Relaxed surfaces of Zr7B20Sc4Pb2 (P-6m2)

Miller indices refer to the conventional cell with roughly a = 3.2 Å, c = 43.7 Å. A slab's termination, or an adsorbate's site, needn't be the most stable one. Unless it was free, the lattice is the bulk crystal's, which may come from another functional.

A (10-16) slab (80 B, 8 Pb, 16 Sc and 28 Zr atoms), relaxed in r2SCAN with the first 71 atoms held:
132
Lattice="3.1769 0 0 0 46.8544 0 0 0 29.2862" pbc="T T F"
B 1.588 25.791 11.712
B 1.588 1.432 12.341
B 0 9.006 12.253
Sc 0 14.553 12.381
B 0 40.673 12.415
Zr 1.588 7.035 12.491
B 1.588 33.091 12.5
B 1.588 12.663 12.65
B 0 25.46 12.568
Zr 1.588 38.694 12.65
Zr 0 46.291 12.57
B 0 5.04 12.72
Zr 0 31.096 12.729
Pb 0 20.768 12.761
Sc 1.588 23.578 12.839
B 1.588 44.313 12.805
B 0 36.699 12.879
B 1.588 29.126 12.968
B 0 12.348 13.511
B 1.588 4.717 13.578
Zr 1.588 10.335 13.733
B 1.588 36.376 13.737
B 0 43.99 13.664
Sc 0 2.749 13.817
B 0 28.801 13.825
Zr 1.588 42.008 13.897
B 0 8.359 13.969
Sc 0 34.413 13.978
B 1.588 0.786 14.058
Zr 1.588 26.826 14.062
B 0 40.026 14.131
Pb 1.588 16.716 14.176
B 1.588 32.445 14.217
B 0 24.822 14.287
B 1.588 8.037 14.828
B 0 0.463 14.916
Sc 1.588 13.584 14.956
B 1.588 39.703 14.99
Zr 0 6.066 15.066
B 1.588 24.491 15.142
B 0 32.121 15.075
Zr 1.588 45.322 15.145
B 0 11.694 15.225
Zr 0 37.724 15.225
B 1.588 4.07 15.294
Pb 1.588 19.799 15.336
Zr 1.588 30.126 15.304
Sc 0 22.608 15.414
B 0 43.343 15.38
B 0 28.157 15.543
B 1.588 35.729 15.454
B 1.588 11.378 16.086
B 0 3.748 16.153
B 1.588 43.02 16.238
Zr 0 9.366 16.308
B 0 35.406 16.312
Sc 1.588 1.779 16.392
B 1.588 27.832 16.4
B 1.588 7.389 16.544
Zr 0 41.039 16.472
Zr 0 25.857 16.637
Sc 1.588 33.444 16.553
B 0 46.671 16.633
B 1.588 39.057 16.706
Pb 0 15.747 16.75
B 0 31.476 16.792
B 1.588 23.852 16.862
B 0 7.068 17.403
Sc 0 12.615 17.531
B 1.588 46.348 17.491
B 0 38.734 17.565
B 1.588 14.411 7.861
B 0 14.237 8.297
Zr 1.588 12.15 8.592
B 0 10.35 8.964
B 1.588 2.479 9.223
B 1.588 9.951 9.643
B 0 2.323 9.669
Zr 0 7.959 9.907
Sc 1.588 15.546 9.851
Zr 1.588 0.231 9.99
B 0 13.604 10.082
B 1.588 6.176 10.282
B 0 45.302 10.36
B 1.588 37.442 10.638
B 1.588 13.28 10.927
B 0 5.76 11.011
B 0 37.295 11.087
B 1.588 44.909 11.051
Sc 1.588 3.769 11.216
Zr 0 11.309 11.205
Zr 0 42.92 11.333
B 1.588 9.313 11.387
Pb 0 17.808 11.393
Sc 1.588 35.191 11.362
B 0 1.734 11.477
B 1.588 41.096 11.689
B 0 33.454 11.846
B 1.588 31.166 17.649
Zr 1.588 5.154 17.654
B 0 23.498 17.701
Zr 1.588 36.751 17.742
Zr 0 44.323 17.705
Zr 0 29.161 17.839
B 0 3.104 17.886
Sc 1.588 21.607 18.043
B 0 34.777 18.035
B 1.588 42.357 18.034
B 1.588 27.216 18.14
Pb 0 18.726 18.241
B 1.588 2.688 18.552
B 0 41.927 18.712
Sc 0 0.904 18.919
B 1.588 34.463 18.852
B 0 26.887 18.985
Zr 1.588 40.057 19.041
Sc 0 32.47 19.137
Zr 1.588 24.89 19.155
B 0 38.057 19.324
B 1.588 30.475 19.359
Pb 1.588 14.704 19.473
B 0 22.937 19.462
B 1.588 37.627 20.005
B 0 30.044 20.068
B 1.588 22.598 20.275
Zr 0 35.844 20.287
Zr 1.588 28.238 20.452
Sc 0 20.777 20.7
B 0 26.233 20.74
Pb 1.588 17.777 20.923
B 1.588 25.808 21.412
Zr 0 24.034 21.71

A (10-13) slab (80 B, 8 Pb, 16 Sc and 28 Zr atoms), relaxed in r2SCAN with the first 77 atoms held:
132
Lattice="3.1769 0 0 1.5884 44.6202 0 0 0 29.8475" pbc="T T F"
B 1.588 4.388 11.763
Zr 3.177 29.187 11.765
B 1.588 34.578 11.846
B 3.177 11.491 12.167
Sc 1.588 16.809 12.234
Zr 3.177 2.462 12.334
B 1.588 27.252 12.334
B 3.177 41.691 12.252
B 1.588 7.837 12.412
Zr 3.177 32.653 12.417
B 1.588 38.027 12.495
B 3.177 14.993 12.826
B 1.588 0.554 12.908
Sc 3.177 5.94 12.988
B 1.588 30.754 12.993
B 1.588 11.323 13.068
Sc 3.177 36.136 13.073
B 3.177 27.074 13.233
B 1.588 41.522 13.153
B 1.588 4.048 13.565
Zr 3.177 9.423 13.644
Pb 3.177 19.25 13.627
B 1.588 34.239 13.649
B 1.588 14.832 13.729
Zr 3.177 39.613 13.727
B 3.177 0.384 13.809
Sc 1.588 25.267 13.826
B 3.177 30.583 13.894
B 1.588 7.497 14.214
Pb 3.177 22.487 14.236
Zr 3.177 12.889 14.296
B 1.588 37.688 14.298
Zr 3.177 43.094 14.382
B 3.177 3.879 14.466
Zr 1.588 28.678 14.468
B 3.177 34.069 14.55
B 1.588 10.982 14.87
Sc 3.177 16.3 14.938
Zr 1.588 1.953 15.037
B 3.177 26.743 15.037
B 1.588 41.182 14.956
B 3.177 7.328 15.116
Zr 1.588 32.144 15.121
B 3.177 37.518 15.199
B 1.588 14.485 15.53
B 3.177 0.045 15.611
Sc 1.588 5.431 15.692
B 3.177 30.245 15.697
B 3.177 10.814 15.772
Sc 1.588 35.627 15.776
B 1.588 26.565 15.937
B 3.177 41.013 15.857
B 3.177 3.539 16.269
Zr 1.588 8.914 16.347
Pb 1.588 18.741 16.331
B 3.177 14.323 16.432
B 3.177 33.73 16.353
Zr 1.588 39.104 16.431
Sc 3.177 24.758 16.53
B 3.177 44.496 16.513
B 1.588 30.074 16.598
B 3.177 6.988 16.918
Pb 1.588 21.978 16.94
Zr 1.588 12.38 17
B 3.177 37.179 17.002
Zr 1.588 42.585 17.086
B 1.588 3.37 17.17
Zr 3.177 28.169 17.172
B 1.588 33.56 17.254
B 3.177 10.473 17.574
Sc 1.588 15.791 17.642
Zr 3.177 1.444 17.741
B 1.588 26.234 17.741
B 3.177 40.673 17.659
B 1.588 6.819 17.82
Zr 3.177 31.635 17.825
B 1.588 37.01 17.903
B 1.588 1.439 7.823
B 3.177 1.32 8.306
B 1.588 5.039 8.549
B 3.177 4.959 9.029
Zr 3.177 43.979 9.008
B 1.588 38.567 9.263
Zr 1.588 2.945 9.626
B 3.177 38.494 9.731
B 1.588 42.3 9.694
B 1.588 11.873 9.786
Zr 1.588 33.105 9.788
B 3.177 0.999 10.186
B 3.177 11.755 10.28
Sc 1.588 6.518 10.365
B 1.588 15.425 10.449
B 3.177 31.394 10.364
Sc 1.588 36.531 10.408
B 3.177 42.05 10.445
B 3.177 4.583 10.877
Zr 1.588 9.864 10.987
B 3.177 15.35 10.956
B 3.177 34.703 10.987
Zr 1.588 40.167 11.01
B 1.588 0.856 11.084
B 1.588 31.088 11.117
B 3.177 7.995 11.572
Zr 1.588 13.382 11.576
B 3.177 38.174 11.602
Zr 1.588 43.612 11.738
B 3.177 13.949 18.232
Sc 3.177 4.881 18.345
B 1.588 29.692 18.449
Sc 3.177 35.216 18.444
B 1.588 10.343 18.451
B 1.588 40.391 18.453
B 3.177 26.048 18.636
Zr 3.177 8.452 19.021
Zr 3.177 38.677 19.043
B 1.588 13.803 19.104
B 1.588 33.263 19.124
Sc 1.588 24.176 19.222
B 3.177 29.402 19.22
Pb 3.177 18.192 19.396
Zr 3.177 11.883 19.606
B 3.177 33.19 19.597
B 1.588 6.483 19.673
Zr 1.588 27.673 19.875
B 3.177 6.385 20.139
Pb 3.177 21.434 20.092
Sc 3.177 15.147 20.404
B 3.177 25.714 20.415
B 1.588 25.463 21.169
Pb 1.588 17.465 22.182
Sc 3.177 24.088 22.175
Pb 1.588 21.105 22.905

A (10-12) slab (80 B, 8 Pb, 16 Sc and 28 Zr atoms), relaxed in r2SCAN with the first 62 atoms held:
132
Lattice="3.1769 0 0 0 44.1941 0 0 0 28.6336" pbc="T T F"
Zr 0 43.509 11.829
B 1.588 8.198 12.019
B 0 15.366 11.995
B 0 30.992 12.107
B 1.588 38.109 12.076
Zr 0 2.829 12.27
Sc 1.588 25.682 12.365
B 1.588 11.718 12.461
Pb 0 19.664 12.534
B 0 34.512 12.549
B 1.588 41.637 12.518
Sc 0 6.34 12.711
Zr 1.588 29.126 12.797
B 1.588 15.26 12.906
Pb 0 22.932 12.944
B 1.588 0.959 12.96
B 0 37.994 12.986
Zr 0 9.856 13.152
Zr 1.588 32.625 13.236
B 1.588 4.487 13.402
B 0 41.522 13.428
B 0 27.229 13.483
Zr 0 13.355 13.591
Sc 1.588 36.142 13.677
B 1.588 7.969 13.839
B 0 0.845 13.87
B 0 30.765 13.927
Sc 0 16.799 14.023
Zr 1.588 39.653 14.118
B 0 4.373 14.312
B 1.588 11.488 14.281
B 1.588 27.107 14.392
B 0 34.284 14.369
Zr 1.588 43.166 14.559
B 0 7.856 14.749
B 1.588 15.024 14.725
B 1.588 30.649 14.837
B 0 37.766 14.806
Zr 1.588 2.486 15
Sc 0 25.339 15.095
B 0 11.375 15.191
B 0 41.294 15.248
Pb 1.588 19.321 15.264
B 1.588 34.169 15.278
Sc 1.588 5.997 15.44
Zr 0 28.783 15.527
B 0 14.918 15.636
B 0 0.616 15.689
Pb 1.588 22.589 15.674
B 1.588 37.652 15.715
Zr 1.588 9.514 15.882
Zr 0 32.282 15.966
B 0 4.145 16.132
B 1.588 26.887 16.213
B 1.588 41.18 16.158
Zr 1.588 13.013 16.321
Sc 0 35.799 16.407
B 1.588 0.502 16.599
B 0 7.627 16.569
B 1.588 30.423 16.657
Sc 1.588 16.457 16.753
Zr 0 39.31 16.848
B 1.588 1.542 7.821
B 0 1.452 8.308
B 1.588 5.175 8.332
B 0 5.125 8.817
Zr 1.588 43.717 9.111
B 1.588 12.07 9.154
Zr 1.588 3.152 9.535
B 0 11.987 9.651
B 1.588 15.738 9.66
B 0 38.337 9.722
B 0 42.071 9.893
Sc 1.588 6.76 10.054
B 0 15.672 10.146
B 0 1.242 10.202
B 1.588 38.293 10.193
Zr 1.588 10.133 10.47
Zr 0 32.885 10.601
B 0 4.862 10.685
B 1.588 41.874 10.67
Zr 1.588 13.697 10.842
Sc 0 36.376 10.995
B 1.588 1.15 11.109
B 1.588 27.534 11.091
B 0 8.304 11.172
B 1.588 31.228 11.289
Sc 1.588 17.239 11.387
Zr 0 40.04 11.368
B 0 11.8 11.547
B 1.588 4.734 11.583
B 0 27.479 11.591
B 1.588 34.576 11.678
B 1.588 3.991 16.999
B 0 11.165 17.01
B 0 26.717 17.11
B 1.588 33.952 17.106
Zr 0 42.783 17.275
B 1.588 7.504 17.468
B 0 14.656 17.457
B 1.588 37.482 17.526
Zr 0 2.153 17.624
B 0 30.277 17.557
B 1.588 11.073 17.894
Sc 1.588 24.944 17.879
B 0 33.845 18.004
B 1.588 40.968 18.035
Sc 0 5.6 18.113
Zr 1.588 28.392 18.194
B 1.588 14.563 18.337
Pb 0 18.93 18.332
B 0 37.368 18.399
Zr 0 9.213 18.574
Pb 0 22.187 18.749
Zr 1.588 31.875 18.719
B 0 40.722 18.809
Zr 0 12.681 18.956
B 0 26.562 18.952
Sc 1.588 35.577 19.081
B 1.588 7.281 19.34
B 0 30.013 19.406
Sc 0 16.001 19.541
Zr 1.588 39.04 19.493
B 0 7.212 19.809
B 1.588 26.422 19.823
B 0 33.647 19.883
B 1.588 29.777 20.182
B 1.588 33.606 20.349
Sc 0 24.744 20.663
Zr 0 28.141 20.887
Pb 1.588 18.467 21.15
Pb 1.588 21.932 21.592

A (10-11) slab (80 B, 8 Pb, 16 Sc and 28 Zr atoms), relaxed in r2SCAN with the first 59 atoms held:
132
Lattice="3.1769 0 0 1.5884 43.9365 0 0 0 28.2348" pbc="T T F"
Sc 3.177 25.833 11.748
B 1.588 11.957 11.797
B 1.588 41.708 11.826
B 3.177 1.309 12.048
B 1.588 15.514 12.02
Zr 3.177 29.297 11.966
Zr 3.177 32.816 12.187
B 3.177 4.858 12.27
Pb 1.588 19.837 12.291
Sc 3.177 36.354 12.409
B 3.177 8.361 12.49
Pb 1.588 23.124 12.497
Zr 3.177 39.885 12.63
B 3.177 11.902 12.712
B 1.588 27.446 12.769
B 3.177 15.465 12.936
Zr 3.177 43.42 12.852
B 1.588 31.003 12.992
Zr 1.588 3.017 13.074
B 1.588 34.542 13.214
Sc 1.588 6.549 13.295
B 1.588 38.045 13.433
Zr 1.588 10.087 13.517
Zr 1.588 13.606 13.738
B 3.177 27.381 13.683
B 1.588 41.594 13.656
B 3.177 1.194 13.878
B 3.177 30.944 13.907
Sc 1.588 17.07 13.955
B 3.177 4.743 14.101
B 3.177 34.484 14.129
B 3.177 8.246 14.32
B 3.177 37.988 14.349
B 3.177 11.785 14.543
Sc 1.588 25.66 14.494
B 3.177 41.536 14.571
Zr 1.588 29.124 14.712
B 1.588 1.137 14.793
B 3.177 15.342 14.766
Zr 1.588 32.644 14.932
B 1.588 4.686 15.016
Pb 3.177 19.664 15.037
B 1.588 8.189 15.236
Pb 3.177 22.951 15.243
Sc 1.588 36.181 15.154
Zr 1.588 39.713 15.376
B 1.588 11.729 15.458
B 3.177 27.274 15.514
Zr 1.588 43.247 15.598
B 1.588 15.292 15.682
B 3.177 30.831 15.738
Zr 3.177 2.845 15.819
Sc 3.177 6.377 16.041
B 3.177 34.37 15.96
B 3.177 37.873 16.179
Zr 3.177 9.914 16.263
B 1.588 27.208 16.429
B 3.177 41.421 16.402
Zr 3.177 13.434 16.484
B 1.588 31.302 7.849
B 3.177 31.268 8.333
B 1.588 38.267 8.324
B 1.588 41.885 8.497
B 3.177 1.536 8.716
B 3.177 38.228 8.814
B 3.177 5.143 8.994
B 3.177 41.859 9.015
B 1.588 1.499 9.235
Zr 1.588 29.356 9.241
B 3.177 12.054 9.39
B 1.588 5.122 9.486
Zr 1.588 32.995 9.487
B 3.177 15.746 9.664
Sc 1.589 36.401 9.733
B 1.588 12.004 9.892
Zr 1.588 40.012 9.898
B 3.177 27.724 10.143
Zr 1.589 43.588 10.119
B 1.588 15.71 10.155
B 3.177 31.143 10.226
Zr 3.177 3.218 10.342
B 3.177 34.682 10.539
Sc 3.177 6.815 10.623
B 3.177 38.156 10.703
Zr 3.177 10.205 10.826
B 1.588 27.568 10.928
B 3.177 41.759 10.914
Zr 3.177 13.784 10.972
B 1.588 1.368 11.136
B 1.588 31.098 11.135
Sc 3.177 17.346 11.298
B 1.588 4.957 11.371
B 1.588 34.634 11.415
B 1.588 8.422 11.639
B 1.588 38.122 11.608
B 1.588 1.018 16.628
B 1.588 30.744 16.621
B 1.588 4.541 16.833
Sc 3.177 16.914 16.777
B 1.588 34.323 16.865
B 1.588 8.078 17.072
B 1.589 37.869 17.061
Sc 3.177 25.419 17.238
B 1.588 11.629 17.285
B 1.588 41.376 17.304
Zr 3.177 28.908 17.434
B 3.177 0.951 17.526
B 1.588 15.137 17.525
Zr 3.177 32.444 17.632
B 3.177 4.456 17.717
Sc 3.177 36.078 17.852
B 3.177 8.004 17.973
Zr 3.177 39.558 18.027
B 3.177 11.59 18.172
Pb 1.601 19.502 18.176
B 1.589 27.092 18.222
Zr 3.177 43.076 18.268
B 3.177 15.091 18.413
Zr 1.589 2.663 18.47
Pb 1.6 22.813 18.454
Sc 1.588 6.135 18.727
B 1.588 34.196 18.749
Zr 1.588 9.78 18.971
B 3.177 26.95 19.008
Zr 1.588 13.25 19.139
B 3.177 34.177 19.219
Sc 1.589 16.574 19.553
B 3.177 7.892 19.851
Sc 1.589 25.706 20.18
B 1.588 7.851 20.321
Pb 3.187 19.112 21.016
Pb 3.186 22.851 21.285

A (10-12) slab (80 B, 8 Pb, 16 Sc and 28 Zr atoms), relaxed in r2SCAN with the first 73 atoms held:
132
Lattice="3.1769 0 0 0 44.1941 0 0 0 29.5175" pbc="T T F"
Zr 1.588 13.013 11.745
Sc 0 35.799 11.832
B 1.588 0.502 12.024
B 0 7.627 11.993
B 1.588 30.423 12.081
Sc 1.588 16.457 12.177
Zr 0 39.31 12.272
B 0 11.145 12.435
B 1.588 4.03 12.466
B 0 26.764 12.546
B 1.588 33.941 12.523
Zr 0 42.824 12.713
B 1.588 7.513 12.903
B 0 14.681 12.879
B 0 30.307 12.991
B 1.588 37.423 12.96
Zr 0 2.143 13.154
Sc 1.588 24.997 13.249
B 1.588 11.033 13.345
Pb 0 18.979 13.418
B 0 33.827 13.433
B 1.588 40.951 13.402
Sc 0 5.654 13.595
Zr 1.588 28.441 13.681
B 1.588 0.274 13.844
B 1.588 14.575 13.79
Pb 0 22.247 13.828
B 0 37.309 13.87
Zr 0 9.171 14.036
Zr 1.588 31.94 14.12
B 1.588 3.802 14.286
B 0 40.837 14.312
B 0 26.544 14.367
Zr 0 12.67 14.475
Sc 1.588 35.457 14.561
B 1.588 7.284 14.723
B 0 0.16 14.754
B 0 30.08 14.811
Sc 0 16.114 14.907
Zr 1.588 38.968 15.002
B 0 3.688 15.196
B 1.588 10.803 15.165
B 1.588 26.422 15.276
B 0 33.599 15.253
Zr 1.588 42.481 15.443
B 0 7.17 15.633
B 1.588 14.339 15.609
B 1.588 29.964 15.721
B 0 37.081 15.689
Zr 1.588 1.801 15.884
Sc 0 24.654 15.979
B 0 10.69 16.075
Pb 1.588 18.636 16.148
B 0 40.609 16.132
B 1.588 33.484 16.162
Sc 1.588 5.312 16.324
Zr 0 28.098 16.411
B 0 14.233 16.52
Pb 1.588 21.904 16.558
B 1.588 36.967 16.599
B 0 44.125 16.573
Zr 1.588 8.829 16.766
Zr 0 31.597 16.85
B 0 3.459 17.016
B 1.588 40.495 17.042
B 1.588 26.202 17.097
Zr 1.588 12.328 17.205
Sc 0 35.114 17.291
B 0 6.942 17.453
B 1.588 29.738 17.541
B 1.588 44.011 17.483
Sc 1.588 15.772 17.637
Zr 0 38.625 17.732
B 1.588 37.935 7.877
B 1.588 41.556 8.267
B 0 37.867 8.358
B 1.588 0.932 8.712
Zr 1.588 32.536 8.773
B 0 41.496 8.782
B 0 0.862 9.228
B 1.588 4.508 9.21
Sc 1.588 35.976 9.158
B 0 30.884 9.468
Zr 1.588 39.592 9.547
B 0 4.457 9.7
B 0 34.197 9.861
B 1.588 11.401 10.042
Zr 1.588 43.156 9.994
B 1.588 30.635 10.232
B 0 37.69 10.24
Zr 1.588 2.509 10.44
B 0 11.309 10.54
B 1.588 14.969 10.479
B 1.588 34.097 10.729
B 0 41.278 10.668
Sc 1.588 6.08 10.936
B 0 14.927 10.991
Zr 0 28.741 10.967
B 0 0.615 11.117
B 1.588 37.607 11.14
Zr 1.588 9.458 11.354
Zr 0 32.277 11.458
B 0 4.18 11.574
B 1.588 41.168 11.569
B 1.588 27.032 11.748
B 1.588 3.299 17.883
B 0 10.479 17.894
B 0 26.08 18
B 1.588 33.257 18.065
Zr 0 42.143 18.1
B 0 13.97 18.338
B 1.588 6.817 18.352
B 0 29.485 18.353
Zr 0 1.464 18.519
B 0 33.192 18.559
Sc 1.588 24.253 18.711
B 1.588 10.386 18.778
Sc 0 4.913 18.998
Zr 1.588 27.802 19.122
B 1.588 13.877 19.216
Pb 0 18.28 19.254
Zr 0 8.528 19.458
Zr 0 11.994 19.838
Pb 0 21.574 19.751
B 0 25.875 19.794
B 1.588 6.595 20.222
Sc 0 15.296 20.434
B 1.588 25.679 20.564
B 0 6.528 20.692
Sc 0 24.38 21.665
Pb 1.588 17.705 22.08
Pb 1.588 21.454 22.58

A (10-15) slab (80 B, 8 Pb, 16 Sc and 28 Zr atoms), relaxed in r2SCAN with the first 49 atoms held:
132
Lattice="3.1769 0 0 1.5884 45.9573 0 0 0 25.3653" pbc="T T F"
Sc 1.588 22.556 10.82
Zr 1.588 41.016 10.845
Sc 3.177 13.52 10.869
Pb 3.177 19.746 10.9
B 1.588 35.384 11
B 3.177 7.974 11.052
B 1.588 11.647 11.243
B 3.177 39.051 11.189
Zr 1.588 6.02 11.4
Sc 3.177 33.438 11.351
B 3.177 27.826 11.513
B 1.588 0.417 11.564
B 3.177 4.04 11.74
B 1.588 31.486 11.7
Zr 1.588 25.867 11.859
Zr 1.588 44.395 11.905
B 3.177 11.381 12.121
B 1.588 38.776 12.064
B 3.177 23.879 12.197
B 3.177 42.433 12.25
Zr 3.177 36.814 12.41
Zr 1.588 9.384 12.455
Pb 1.588 15.78 12.539
B 1.588 3.766 12.615
B 3.177 31.211 12.575
B 3.177 7.424 12.801
B 1.588 34.835 12.75
Zr 1.588 29.232 12.915
Sc 3.177 1.814 12.964
B 1.588 23.596 13.069
B 1.588 42.158 13.125
B 3.177 27.279 13.263
B 3.177 45.825 13.315
Sc 3.177 21.732 13.446
Sc 1.588 12.696 13.494
Pb 1.588 18.923 13.525
Zr 3.177 40.193 13.47
B 3.177 34.56 13.625
B 1.588 7.151 13.677
B 1.588 38.227 13.815
B 3.177 10.824 13.868
Zr 3.177 5.196 14.025
Sc 1.588 32.614 13.976
B 1.588 27.003 14.138
B 1.588 45.551 14.19
B 3.177 30.663 14.325
B 1.588 3.216 14.365
Zr 3.177 25.044 14.484
Zr 3.177 43.572 14.53
Sc 3.177 3.36 7.786
Zr 1.588 30.84 7.76
B 3.177 8.88 7.861
B 1.588 36.293 7.859
Sc 1.588 14.038 8.028
Sc 3.177 23.613 8.002
B 1.588 25.246 8.015
B 1.588 43.69 8.022
Pb 1.588 20.75 8.075
B 3.177 29.121 8.145
Zr 3.177 41.908 8.185
B 1.588 1.68 8.281
B 1.588 8.736 8.33
B 3.177 36.163 8.315
B 1.588 40.023 8.667
Zr 3.177 6.733 8.808
B 3.177 12.541 8.776
Sc 1.588 34.138 8.769
B 1.588 28.712 8.852
B 3.177 1.28 8.968
B 3.177 32.257 9.135
B 1.588 4.798 9.176
Zr 3.177 26.752 9.166
Zr 3.177 45.199 9.163
B 3.177 39.67 9.365
B 1.588 12.207 9.52
Pb 3.177 16.544 9.525
B 1.588 24.737 9.632
B 1.588 43.25 9.682
Zr 3.177 10.232 9.796
Zr 1.588 37.711 9.758
B 3.177 4.556 10.007
B 1.588 31.984 9.967
B 3.177 35.642 10.13
B 1.588 8.228 10.164
Sc 1.588 2.63 10.434
Zr 3.177 30.059 10.358
B 3.177 24.436 10.461
B 3.177 42.978 10.517
B 1.588 28.103 10.63
B 3.177 0.661 10.69
B 1.588 10.552 14.742
B 3.177 37.971 14.704
B 1.588 23.073 14.825
B 1.588 41.616 14.858
Zr 3.177 8.541 15.011
Zr 1.588 36.005 14.969
B 3.177 2.944 15.236
B 1.588 30.412 15.198
B 1.588 6.638 15.428
B 3.177 34.079 15.362
Pb 3.177 14.895 15.509
Sc 1.588 0.923 15.618
Zr 3.177 28.35 15.564
B 3.177 22.83 15.67
B 3.177 41.343 15.694
B 1.588 26.406 15.94
B 1.588 44.903 15.969
Sc 3.177 11.77 16.236
B 1.588 33.809 16.194
Zr 1.588 39.388 16.202
B 3.177 6.372 16.269
Pb 3.177 18.047 16.329
Sc 1.588 20.973 16.395
B 1.588 9.903 16.497
B 3.177 37.373 16.474
Zr 1.588 4.454 16.61
Sc 3.177 31.927 16.556
B 3.177 26.054 16.66
B 3.177 44.547 16.685
B 1.588 29.901 17.013
B 3.177 2.449 17.065
B 3.177 9.514 17.218
Zr 1.588 24.24 17.167
B 1.588 36.966 17.18
Zr 1.588 42.677 17.194
B 3.177 22.422 17.331
B 3.177 40.91 17.357
B 1.588 2.308 17.531
B 3.177 29.777 17.469
Zr 1.588 7.794 17.621
Zr 3.177 35.24 17.564
Pb 1.588 13.83 18.265

A (10-11) slab (80 B, 8 Pb, 16 Sc and 28 Zr atoms), relaxed in r2SCAN with the first 57 atoms held:
132
Lattice="3.1769 0 0 1.5884 43.9365 0 0 0 27.793" pbc="T T F"
B 3.177 1.309 11.606
B 1.588 15.514 11.578
Zr 3.177 32.816 11.745
B 3.177 4.858 11.828
Pb 1.588 19.837 11.849
B 3.177 8.361 12.048
Sc 3.177 36.354 11.967
Pb 1.588 23.124 12.055
Zr 3.177 39.885 12.188
B 3.177 11.902 12.27
B 1.588 27.446 12.327
Zr 3.177 43.42 12.41
B 3.177 15.465 12.494
B 1.588 31.003 12.55
Zr 1.588 3.017 12.632
B 1.588 34.542 12.772
Sc 1.588 6.549 12.853
B 1.588 38.045 12.992
Zr 1.588 10.087 13.075
B 3.177 27.381 13.241
B 1.588 41.594 13.214
Zr 1.588 13.606 13.296
B 3.177 1.194 13.436
Sc 1.588 17.07 13.513
B 3.177 30.944 13.465
B 3.177 4.743 13.659
B 3.177 34.484 13.687
B 3.177 8.246 13.879
B 3.177 37.988 13.907
B 3.177 11.785 14.101
Sc 1.588 25.66 14.052
B 3.177 41.536 14.13
B 3.177 15.342 14.324
Zr 1.588 29.124 14.27
B 1.588 1.137 14.352
Zr 1.588 32.644 14.491
B 1.588 4.686 14.574
Pb 3.177 19.664 14.595
Sc 1.588 36.181 14.713
B 1.588 8.189 14.794
Pb 3.177 22.951 14.801
Zr 1.588 39.713 14.934
B 1.588 11.729 15.016
B 3.177 27.274 15.073
B 1.588 15.292 15.24
Zr 1.588 43.247 15.156
B 3.177 30.831 15.296
Zr 3.177 2.845 15.378
B 3.177 34.37 15.518
Sc 3.177 6.377 15.599
B 3.177 37.873 15.738
Zr 3.177 9.914 15.821
Zr 3.177 13.434 16.042
B 1.588 27.208 15.987
B 3.177 41.421 15.96
B 1.588 1.022 16.182
B 1.588 30.771 16.211
B 1.588 38.258 7.879
B 1.588 41.88 8.052
B 3.177 1.535 8.274
B 3.177 38.216 8.367
B 3.177 5.141 8.552
B 3.177 41.854 8.569
B 1.588 1.498 8.792
B 3.177 12.048 8.947
B 1.588 5.12 9.044
Zr 1.588 32.94 9.076
B 3.177 15.739 9.225
Sc 1.588 36.386 9.281
B 1.588 11.997 9.449
Zr 1.588 40.002 9.451
B 1.588 15.705 9.714
Zr 1.588 43.586 9.675
Zr 3.177 3.217 9.9
B 3.177 31.332 9.859
B 3.177 27.52 9.974
B 3.177 34.651 10.079
Sc 3.177 6.813 10.182
B 3.177 38.147 10.26
Zr 3.177 10.198 10.382
Zr 3.177 13.776 10.531
B 1.588 27.522 10.451
B 3.177 41.754 10.466
B 1.588 1.367 10.694
B 1.588 31.156 10.667
B 1.588 4.956 10.929
Sc 3.177 17.344 10.856
B 1.588 34.602 10.957
B 1.588 8.418 11.197
B 1.588 38.117 11.164
B 1.588 11.927 11.353
Sc 3.177 25.727 11.387
B 1.588 41.698 11.372
Zr 3.177 29.345 11.488
Sc 3.177 16.911 16.33
B 1.588 4.542 16.391
B 1.588 34.329 16.426
B 1.588 8.078 16.63
B 1.588 37.873 16.615
B 1.588 11.631 16.844
Sc 3.177 25.461 16.861
B 1.588 41.378 16.862
Zr 3.177 28.92 16.961
B 3.177 0.952 17.082
B 1.588 15.139 17.085
B 3.177 4.456 17.275
Zr 3.177 32.417 17.264
Sc 3.177 36.107 17.398
B 3.177 8.004 17.531
Zr 3.177 39.562 17.586
B 3.177 11.591 17.731
Pb 1.588 19.472 17.699
B 1.588 27.141 17.833
Zr 3.177 43.079 17.824
Pb 1.588 22.759 17.9
Zr 1.588 2.663 18.028
B 3.177 15.092 17.974
B 1.588 30.609 18.07
Sc 1.588 6.135 18.285
B 1.588 34.244 18.315
Zr 1.588 9.78 18.529
Zr 1.588 13.254 18.698
B 3.177 27.055 18.711
B 3.177 34.233 18.788
B 3.177 30.422 18.861
Sc 1.588 16.597 19.098
B 3.177 7.892 19.409
Sc 1.588 25.432 19.65
Zr 1.588 28.836 19.667
B 1.588 7.852 19.879
Pb 3.177 19.184 20.531
Pb 3.177 22.681 20.754
